Relaxed structures from a DFT study of Ag on W's site at the top of the slip by 1/2[11-1] on (112) in W (Im-3m)

They can include metastable forms and reference structures, such as a clean host or a free molecule. Learned potentials proposed many of the starting structures, and made any amorphous part.

A guest at one site (AgW101), relaxed in r2SCAN with the slip held:
102
Lattice="0 -8.9631 0 8.2331 4.4815 0 0.6495 -2.2408 22.1807" pbc="T T T"
W 0.916 -6.723 0.549
W 3.659 -6.721 0.548
W 0.916 -2.241 0.548
W 3.659 -2.243 0.548
W 6.402 -2.24 0.548
W 6.403 2.241 0.548
W 1.829 -4.482 1.841
W 4.575 -4.481 1.844
W 7.317 -4.482 1.843
W 1.83 -0.001 1.843
W 4.572 0.001 1.842
W 7.32 0 1.841
W 2.745 -6.722 3.138
W 2.745 -2.24 3.138
W 5.489 -2.238 3.136
W 8.232 -2.242 3.134
W 5.489 2.239 3.135
W 8.232 2.241 3.133
W 0.913 -8.963 4.43
W 0.915 -4.482 4.43
W 3.659 -4.482 4.425
W 6.405 -4.481 4.44
W 3.661 0 4.423
W 6.402 0 4.426
W 1.831 -6.722 5.726
W 4.574 -6.723 5.73
W 1.83 -2.241 5.725
W 4.573 -2.24 5.729
W 7.318 -2.247 5.72
W 7.318 2.247 5.72
W 2.747 -4.481 7.003
W 5.462 -4.48 7.004
W 8.246 -4.482 7.029
W 2.75 0 6.997
W 5.496 -0.001 7.002
W 8.23 0 6.991
W 3.651 -6.753 8.327
W 0.91 -6.681 8.312
W 0.911 -2.28 8.311
W 3.648 -2.21 8.327
W 6.418 -2.245 8.298
W 6.417 2.244 8.296
Ag 1.838 -8.961 9.587
W 1.842 -4.482 9.574
W 4.553 -4.481 9.596
W 7.202 -4.483 9.585
W 4.695 -0.001 9.576
W 7.313 0 9.603
W 1.548 -6.71 11.087
W 4.304 -6.693 11.112
W 1.549 -2.253 11.085
W 4.308 -2.27 11.111
W 7.069 -2.249 11.096
W 7.074 2.249 11.096
W 2.479 -8.963 12.372
W 2.481 -4.481 12.393
W 5.227 -4.482 12.39
W 7.967 -4.482 12.397
W 5.211 -0.001 12.359
W 7.976 0.001 12.386
W 0.651 -6.721 13.679
W 3.393 -6.724 13.685
W 6.137 -6.727 13.685
W 0.65 -2.242 13.68
W 3.394 -2.24 13.684
W 6.138 -2.236 13.686
W 1.566 -8.963 14.96
W 1.564 -4.481 14.964
W 4.312 -4.482 14.969
W 7.054 -4.481 14.965
W 4.306 0 14.954
W 7.05 0 14.958
W 2.479 -6.722 16.259
W 5.224 -6.721 16.259
W 2.479 -2.241 16.258
W 5.223 -2.242 16.258
W 7.968 -2.241 16.261
W 7.968 2.24 16.261
W 3.394 -8.963 17.549
W 0.65 -8.963 17.551
W 0.649 -4.481 17.551
W 3.393 -4.481 17.552
W 6.139 -4.482 17.555
W 6.139 0 17.551
W 1.564 -6.723 18.847
W 4.309 -6.723 18.846
W 7.054 -6.722 18.847
W 1.564 -2.241 18.847
W 4.309 -2.24 18.846
W 7.053 -2.24 18.846
W 2.479 -8.962 20.139
W 2.479 -4.481 20.14
W 5.223 -4.483 20.139
W 7.969 -4.482 20.141
W 5.223 0 20.139
W 7.968 0 20.139
W 0.649 -6.722 21.434
W 3.394 -6.722 21.434
W 6.138 -6.723 21.434
W 0.65 -2.241 21.436
W 3.393 -2.24 21.435
W 6.138 -2.24 21.435

A guest at one site (AgW101), relaxed in r2SCAN with the slip held:
102
Lattice="0 -8.9631 0 8.2331 4.4815 0 0.6495 -2.2408 22.1807" pbc="T T T"
W 0.917 -6.723 0.548
W 3.658 -6.722 0.545
W 0.914 -2.241 0.547
W 3.659 -2.24 0.547
W 6.402 -2.241 0.546
W 6.405 2.241 0.547
W 1.83 -4.482 1.841
W 4.574 -4.484 1.838
W 7.319 -4.481 1.839
W 1.829 0 1.841
W 4.574 0.002 1.839
W 7.318 0 1.839
W 2.743 -6.722 3.135
W 2.745 -2.241 3.133
W 5.494 -2.24 3.139
W 8.229 -2.241 3.13
W 5.487 2.241 3.132
W 8.234 2.24 3.136
W 0.915 -8.966 4.427
W 0.915 -4.478 4.427
W 3.661 -4.478 4.423
W 6.402 -4.479 4.425
W 3.662 -0.004 4.424
W 6.401 -0.003 4.427
W 1.833 -6.722 5.694
W 4.574 -6.722 5.721
W 1.831 -2.24 5.723
W 4.56 -2.241 5.72
W 7.339 -2.241 5.741
W 7.307 2.241 5.712
W 2.741 -4.503 7.007
W 5.494 -4.476 6.992
W 8.23 -4.502 7.005
W 2.741 0.022 7.008
W 5.495 -0.005 6.993
W 8.231 0.02 7.004
W 3.706 -6.721 8.295
W 0.927 -2.241 8.299
W 3.661 -2.242 8.299
W 6.353 -2.24 8.291
W 6.41 2.241 8.31
Ag 0.897 -6.723 8.385
W 1.877 -9.006 9.619
W 4.547 -4.466 9.598
W 7.299 -4.459 9.563
W 1.877 -4.443 9.619
W 4.549 -0.011 9.597
W 7.295 -0.022 9.565
W 1.6 -6.724 11.093
W 4.307 -6.722 11.098
W 1.539 -2.241 11.118
W 4.301 -2.239 11.101
W 7.029 -2.239 11.115
W 7.076 2.239 11.078
W 2.478 -8.957 12.384
W 2.478 -4.488 12.381
W 5.226 -4.488 12.392
W 7.966 -4.48 12.384
W 5.226 0.007 12.393
W 7.967 -0.001 12.386
W 0.652 -6.722 13.676
W 3.396 -6.723 13.684
W 6.14 -6.722 13.679
W 0.647 -2.241 13.691
W 3.391 -2.241 13.687
W 6.136 -2.24 13.684
W 1.563 -8.96 14.965
W 1.563 -4.485 14.967
W 4.309 -4.48 14.965
W 7.054 -4.481 14.966
W 4.309 -0.001 14.965
W 7.053 -0.001 14.967
W 2.479 -6.722 16.257
W 5.224 -6.722 16.259
W 2.48 -2.241 16.26
W 5.224 -2.242 16.259
W 7.968 -2.241 16.257
W 7.967 2.241 16.258
W 0.649 -8.963 17.552
W 3.395 -8.963 17.553
W 0.65 -4.482 17.552
W 3.394 -4.482 17.554
W 6.138 -4.482 17.553
W 6.138 0 17.553
W 1.564 -6.722 18.846
W 4.308 -6.723 18.846
W 7.053 -6.723 18.845
W 1.564 -2.241 18.845
W 4.309 -2.241 18.847
W 7.053 -2.24 18.847
W 2.478 -8.963 20.14
W 2.479 -4.482 20.14
W 5.224 -4.482 20.14
W 7.969 -4.481 20.141
W 5.224 0 20.142
W 7.968 0.001 20.14
W 0.649 -6.722 21.435
W 3.394 -6.721 21.433
W 6.139 -6.722 21.434
W 0.65 -2.241 21.434
W 3.394 -2.242 21.432
W 6.138 -2.24 21.434

A guest at one site (AgW101), relaxed in r2SCAN with the slip held:
102
Lattice="0 -8.9631 0 8.2331 4.4815 0 0.6495 -2.2408 22.1807" pbc="T T T"
W 0.915 -6.722 0.546
W 3.659 -6.721 0.547
W 0.915 -2.24 0.546
W 3.659 -2.242 0.547
W 6.404 -2.239 0.545
W 6.404 2.239 0.545
W 1.828 -4.482 1.84
W 4.574 -4.482 1.839
W 7.323 -4.481 1.847
W 1.827 0 1.836
W 4.576 0 1.833
W 7.316 0 1.839
W 2.745 -6.722 3.13
W 2.745 -2.242 3.13
W 5.492 -2.244 3.13
W 8.229 -2.244 3.13
W 5.492 2.244 3.13
W 8.23 2.244 3.129
W 0.926 -8.964 4.45
W 0.905 -4.481 4.417
W 3.662 -4.482 4.422
W 6.386 -4.482 4.432
W 3.669 0 4.392
W 6.406 0 4.426
W 1.827 -6.686 5.707
W 4.57 -6.745 5.732
W 1.828 -2.275 5.707
W 4.57 -2.219 5.731
W 7.325 -2.247 5.718
W 7.325 2.247 5.718
W 2.748 -4.482 6.999
W 5.481 -4.482 7.006
W 8.187 -4.481 6.997
Ag 2.737 0.001 7.017
W 5.538 -0.001 7.004
W 8.242 0 7.011
W 0.918 -6.742 8.283
W 3.666 -6.695 8.327
W 3.665 -2.268 8.324
W 0.918 -2.221 8.285
W 6.394 -2.24 8.31
W 6.393 2.24 8.31
W 1.807 -8.961 9.62
W 1.85 -4.482 9.59
W 4.57 -4.481 9.611
W 7.324 -4.481 9.596
W 4.552 -0.003 9.569
W 7.341 0 9.593
W 1.559 -6.732 11.095
W 4.316 -6.73 11.101
W 1.559 -2.231 11.096
W 4.32 -2.234 11.101
W 7.049 -2.24 11.106
W 7.049 2.241 11.103
W 2.477 -8.964 12.393
W 2.483 -4.482 12.376
W 5.225 -4.482 12.399
W 7.969 -4.482 12.393
W 5.219 0.001 12.382
W 7.968 0 12.385
W 0.649 -6.72 13.687
W 3.393 -6.722 13.685
W 6.139 -6.723 13.689
W 0.649 -2.243 13.687
W 3.394 -2.241 13.685
W 6.139 -2.241 13.689
W 1.563 -8.963 14.968
W 1.565 -4.481 14.964
W 4.309 -4.481 14.967
W 7.054 -4.482 14.968
W 4.308 -0.001 14.968
W 7.052 0 14.964
W 2.479 -6.722 16.26
W 5.223 -6.722 16.26
W 2.478 -2.241 16.261
W 5.224 -2.24 16.259
W 7.968 -2.24 16.261
W 7.969 2.24 16.261
W 0.65 -8.963 17.554
W 3.394 -8.963 17.553
W 0.65 -4.482 17.551
W 3.394 -4.482 17.553
W 6.138 -4.482 17.554
W 6.138 0.001 17.554
W 1.565 -6.722 18.847
W 4.308 -6.723 18.848
W 7.053 -6.723 18.846
W 1.564 -2.24 18.847
W 4.308 -2.241 18.848
W 7.053 -2.241 18.847
W 2.479 -8.963 20.141
W 2.479 -4.481 20.14
W 5.224 -4.483 20.139
W 7.968 -4.481 20.141
W 5.223 0.001 20.139
W 7.968 0 20.141
W 0.651 -6.722 21.434
W 3.394 -6.722 21.434
W 6.138 -6.722 21.435
W 0.648 -2.242 21.434
W 3.395 -2.24 21.433
W 6.138 -2.241 21.434

A guest at one site (AgW101), relaxed in r2SCAN with the slip held:
102
Lattice="0 -8.9631 0 8.2331 4.4815 0 0.6495 -2.2408 22.1807" pbc="T T T"
Ag 0.916 -6.723 0.546
W 3.705 -6.723 0.549
W 0.915 -2.241 0.548
W 3.659 -2.241 0.541
W 6.358 -2.24 0.549
W 6.403 2.241 0.555
W 4.562 -4.483 1.847
W 7.325 -4.459 1.83
W 4.563 0.002 1.848
W 7.325 -0.022 1.83
W 1.834 -4.444 1.861
W 1.835 -0.039 1.861
W 2.729 -6.723 3.113
W 2.752 -2.241 3.144
W 5.488 -2.241 3.137
W 5.507 2.24 3.132
W 8.23 2.241 3.14
W 8.225 -2.24 3.178
W 0.915 -8.965 4.434
W 0.914 -4.479 4.433
W 3.663 -4.485 4.434
W 6.4 -4.486 4.433
W 3.663 0.004 4.434
W 6.4 0.004 4.433
W 1.834 -6.723 5.729
W 4.568 -6.722 5.716
W 1.83 -2.241 5.723
W 4.577 -2.241 5.723
W 7.317 -2.241 5.729
W 7.317 2.241 5.725
W 2.745 -4.482 7.003
W 5.488 -4.479 7.007
W 8.233 -4.482 7.004
W 2.745 0 7.004
W 5.488 -0.002 7.006
W 8.234 0 7.004
W 0.918 -6.724 8.301
W 3.663 -6.721 8.301
W 0.914 -2.241 8.303
W 3.654 -2.241 8.303
W 6.403 -2.241 8.305
W 6.403 2.241 8.3
W 1.829 -8.962 9.59
W 1.829 -4.482 9.59
W 4.572 -4.48 9.59
W 7.32 -4.484 9.594
W 4.577 -0.003 9.591
W 7.316 0.002 9.589
W 1.56 -6.722 11.099
W 4.308 -6.72 11.096
W 1.565 -2.242 11.098
W 4.31 -2.242 11.095
W 7.051 -2.238 11.097
W 7.057 2.239 11.097
W 2.48 -8.963 12.386
W 2.478 -4.482 12.386
W 5.226 -4.483 12.385
W 7.967 -4.481 12.387
W 5.221 0 12.389
W 7.968 0.001 12.388
W 0.649 -6.722 13.685
W 3.394 -6.72 13.683
W 6.137 -6.723 13.685
W 0.65 -2.24 13.685
W 3.395 -2.244 13.683
W 6.137 -2.24 13.686
W 1.566 -8.963 14.964
W 1.564 -4.482 14.964
W 4.308 -4.482 14.967
W 7.052 -4.481 14.966
W 4.308 0 14.963
W 7.055 0 14.964
W 2.478 -6.722 16.259
W 5.224 -6.725 16.256
W 2.479 -2.241 16.259
W 5.224 -2.239 16.257
W 7.967 -2.242 16.258
W 7.968 2.242 16.258
W 0.645 -8.963 17.548
W 3.395 -8.963 17.546
W 0.649 -4.481 17.553
W 3.394 -4.482 17.551
W 6.144 -4.482 17.56
W 6.136 0 17.552
W 1.565 -6.719 18.842
W 4.313 -6.718 18.842
W 7.048 -6.718 18.842
W 1.565 -2.244 18.843
W 4.313 -2.244 18.843
W 7.049 -2.245 18.843
W 2.486 -8.963 20.098
W 2.483 -4.482 20.136
W 5.205 -4.481 20.146
W 5.224 0 20.139
W 7.96 0 20.132
W 7.983 -4.481 20.163
W 0.645 -6.685 21.417
W 3.387 -6.745 21.446
W 6.15 -6.721 21.429
W 0.646 -2.278 21.416
W 3.386 -2.218 21.447
W 6.149 -2.242 21.428

A guest at one site (AgW101), relaxed in r2SCAN with the slip held:
102
Lattice="0 -8.9631 0 8.2331 4.4815 0 0.6495 -2.2408 22.1807" pbc="T T T"
W 6.411 -2.218 0.537
W 6.411 2.218 0.537
W 0.92 -6.76 0.566
W 3.648 -6.721 0.554
W 0.918 -2.204 0.567
W 3.647 -2.242 0.554
W 1.815 -4.482 1.819
W 4.594 -4.481 1.837
W 7.315 -4.481 1.846
W 4.573 0 1.843
W 1.837 0 1.85
W 7.31 0 1.883
W 2.749 -6.718 3.14
W 2.749 -2.245 3.14
W 5.485 -2.246 3.139
W 8.233 -2.243 3.14
W 5.484 2.245 3.139
W 8.233 2.244 3.14
W 0.916 -8.964 4.429
W 0.918 -4.482 4.434
W 3.653 -4.481 4.422
W 6.403 -4.481 4.43
W 3.662 0 4.429
W 6.403 0 4.436
W 1.83 -6.722 5.724
W 4.574 -6.724 5.726
W 1.829 -2.241 5.725
W 4.574 -2.239 5.726
W 7.319 -2.241 5.725
W 7.318 2.241 5.724
W 2.746 -4.482 7.002
W 5.49 -4.482 7.002
W 8.233 -4.481 7.004
W 2.743 0 7.004
W 5.489 0 7.005
W 8.232 0 7.004
W 0.915 -6.723 8.302
W 3.66 -6.722 8.302
W 0.916 -2.241 8.301
W 3.657 -2.241 8.302
W 6.403 -2.243 8.305
W 6.403 2.243 8.305
W 1.831 -8.962 9.59
W 1.83 -4.483 9.59
W 4.568 -4.479 9.59
W 7.319 -4.481 9.591
W 4.574 -0.002 9.588
W 7.321 0 9.588
W 1.562 -6.722 11.1
W 4.308 -6.721 11.1
W 1.564 -2.241 11.097
W 4.314 -2.243 11.098
W 7.052 -2.24 11.098
W 7.051 2.24 11.099
W 2.479 -8.966 12.383
W 2.479 -4.48 12.383
W 5.225 -4.481 12.386
W 7.967 -4.482 12.387
W 5.223 0 12.386
W 7.967 0.001 12.387
W 0.651 -6.722 13.685
W 3.393 -6.722 13.684
W 6.14 -6.723 13.685
W 0.649 -2.241 13.684
W 3.393 -2.241 13.687
W 6.136 -2.24 13.687
W 1.564 -8.964 14.964
W 1.564 -4.481 14.964
W 4.309 -4.484 14.963
W 7.053 -4.481 14.964
W 4.309 0.002 14.962
W 7.053 -0.001 14.964
W 2.479 -6.722 16.253
W 5.221 -6.722 16.259
W 2.48 -2.241 16.258
W 5.229 -2.241 16.266
W 7.965 -2.241 16.254
W 7.967 2.241 16.259
W 0.65 -8.966 17.548
W 3.398 -8.968 17.549
W 0.65 -4.479 17.548
W 3.398 -4.477 17.549
W 6.134 -4.477 17.548
W 6.134 -0.005 17.548
W 1.573 -6.722 18.805
W 4.31 -6.723 18.845
W 7.045 -6.722 18.838
W 1.568 -2.241 18.842
W 4.289 -2.241 18.851
W 7.067 -2.24 18.87
W 5.235 -4.48 20.135
W 7.965 -4.519 20.121
W 5.235 -0.001 20.135
W 7.963 0.038 20.122
W 2.471 -8.941 20.152
W 2.472 -4.504 20.151
Ag 0.649 -6.722 21.434
W 3.439 -6.722 21.434
W 6.137 -6.722 21.442
W 0.649 -2.241 21.434
W 3.395 -2.241 21.427
W 6.093 -2.241 21.435
